Relaxed crystal structures

La3AgGeS7 (P63), relaxed in HSE06:
{"group": "P6_3", "cell": {"a": 10.475, "c": 5.863}, "sites": [["Ag", "2a", 0, 0, 0], ["La", "6c", 0.1232, 0.3588, 0.0489], ["Ge", "2b", "1/3", "2/3", 0.6344], ["S", "2b", "1/3", "2/3", 0.2619], ["S", "6c", 0.0907, 0.2651, 0.5341], ["S", "6c", 0.1118, 0.5901, 0.7862]]}

Ho3CuSnS7 (P63), relaxed in HSE06:
{"group": "P6_3", "cell": {"a": 9.677, "c": 6.217}, "sites": [["Ho", "6c", 0.1536, 0.3603, 0], ["Cu", "2a", 0, 0, 0.1232], ["Sn", "2b", "1/3", "2/3", 0.4352], ["S", "2b", "1/3", "2/3", 0.8173], ["S", "6c", 0.0831, 0.5611, 0.2527], ["S", "6c", 0.1182, 0.2638, 0.5829]]}

La3AgSnS7 (P63), relaxed in HSE06:
{"group": "P6_3", "cell": {"a": 10.463, "c": 6.026}, "sites": [["Ag", "2a", 0, 0, 0], ["La", "6c", 0.1299, 0.3589, 0.0711], ["Sn", "2b", "1/3", "2/3", 0.6489], ["S", "2b", "1/3", "2/3", 0.2592], ["S", "6c", 0.0963, 0.5805, 0.8172], ["S", "6c", 0.0995, 0.2667, 0.5455]]}

Sm3AgSiS7 (P63), relaxed in HSE06:
{"group": "P6_3", "cell": {"a": 10.194, "c": 5.699}, "sites": [["Ag", "2a", 0, 0, 0], ["Sm", "6c", 0.124, 0.36, 0.4403], ["Si", "2b", "1/3", "2/3", 0.8506], ["S", "2b", "1/3", "2/3", 0.2189], ["S", "6c", 0.0926, 0.2698, 0.9568], ["S", "6c", 0.1143, 0.5906, 0.7027]]}

La3CuGeSe7 (P63), relaxed in HSE06:
{"group": "P6_3", "cell": {"a": 10.772, "c": 6.162}, "sites": [["La", "6c", 0.1273, 0.3552, 0], ["Cu", "2a", 0, 0, 0.0275], ["Ge", "2b", "1/3", "2/3", 0.4149], ["Se", "2b", "1/3", "2/3", 0.7922], ["Se", "6c", 0.0907, 0.253, 0.516], ["Se", "6c", 0.1034, 0.5833, 0.2614]]}

Nd3CuSnS7 (P63), relaxed in HSE06:
{"group": "P6_3", "cell": {"a": 10.077, "c": 6.193}, "sites": [["Nd", "6c", 0.1416, 0.3586, 0], ["Cu", "2a", 0, 0, 0.0846], ["Sn", "2b", "1/3", "2/3", 0.4296], ["S", "2b", "1/3", "2/3", 0.811], ["S", "6c", 0.0887, 0.5704, 0.2592], ["S", "6c", 0.1048, 0.2564, 0.5586]]}

La3AgSnSe7 (P63), relaxed in HSE06:
{"group": "P6_3", "cell": {"a": 10.885, "c": 6.279}, "sites": [["Ag", "2a", 0, 0, 0], ["La", "6c", 0.132, 0.3572, 0.4394], ["Sn", "2b", "1/3", "2/3", 0.8575], ["Se", "2b", "1/3", "2/3", 0.2534], ["Se", "6c", 0.0916, 0.5772, 0.6879], ["Se", "6c", 0.1016, 0.2684, 0.962]]}

Y3CuSiSe7 (P63), relaxed in HSE06:
{"group": "P6_3", "cell": {"a": 10.312, "c": 5.985}, "sites": [["Y", "6c", 0.1325, 0.3564, 0], ["Cu", "2a", 0, 0, 0.4504], ["Si", "2b", "1/3", "2/3", 0.5902], ["Se", "2b", "1/3", "2/3", 0.2144], ["Se", "6c", 0.099, 0.2616, 0.4693], ["Se", "6c", 0.1021, 0.5802, 0.7441]]}

Tb3CuGeSe7 (P63), relaxed in HSE06:
{"group": "P6_3", "cell": {"a": 10.31, "c": 6.099}, "sites": [["Tb", "6c", 0.1361, 0.3566, 0], ["Cu", "2a", 0, 0, 0.4385], ["Ge", "2b", "1/3", "2/3", 0.5836], ["Se", "2b", "1/3", "2/3", 0.2013], ["Se", "6c", 0.0953, 0.5759, 0.7467], ["Se", "6c", 0.1029, 0.2623, 0.4605]]}

Nd3CuSnSe7 (P63), relaxed in HSE06:
{"group": "P6_3", "cell": {"a": 10.514, "c": 6.43}, "sites": [["Nd", "6c", 0.1435, 0.3571, 0], ["Cu", "2a", 0, 0, 0.4248], ["Sn", "2b", "1/3", "2/3", 0.5752], ["Se", "2b", "1/3", "2/3", 0.1862], ["Se", "6c", 0.0849, 0.5675, 0.7469], ["Se", "6c", 0.1072, 0.2593, 0.4465]]}

La3AgGeSe7 (P63), relaxed in HSE06:
{"group": "P6_3", "cell": {"a": 10.881, "c": 6.137}, "sites": [["Ag", "2a", 0, 0, 0], ["La", "6c", 0.126, 0.3573, 0.0466], ["Ge", "2b", "1/3", "2/3", 0.6335], ["Se", "2b", "1/3", "2/3", 0.2544], ["Se", "6c", 0.0941, 0.2674, 0.5316], ["Se", "6c", 0.106, 0.586, 0.7889]]}
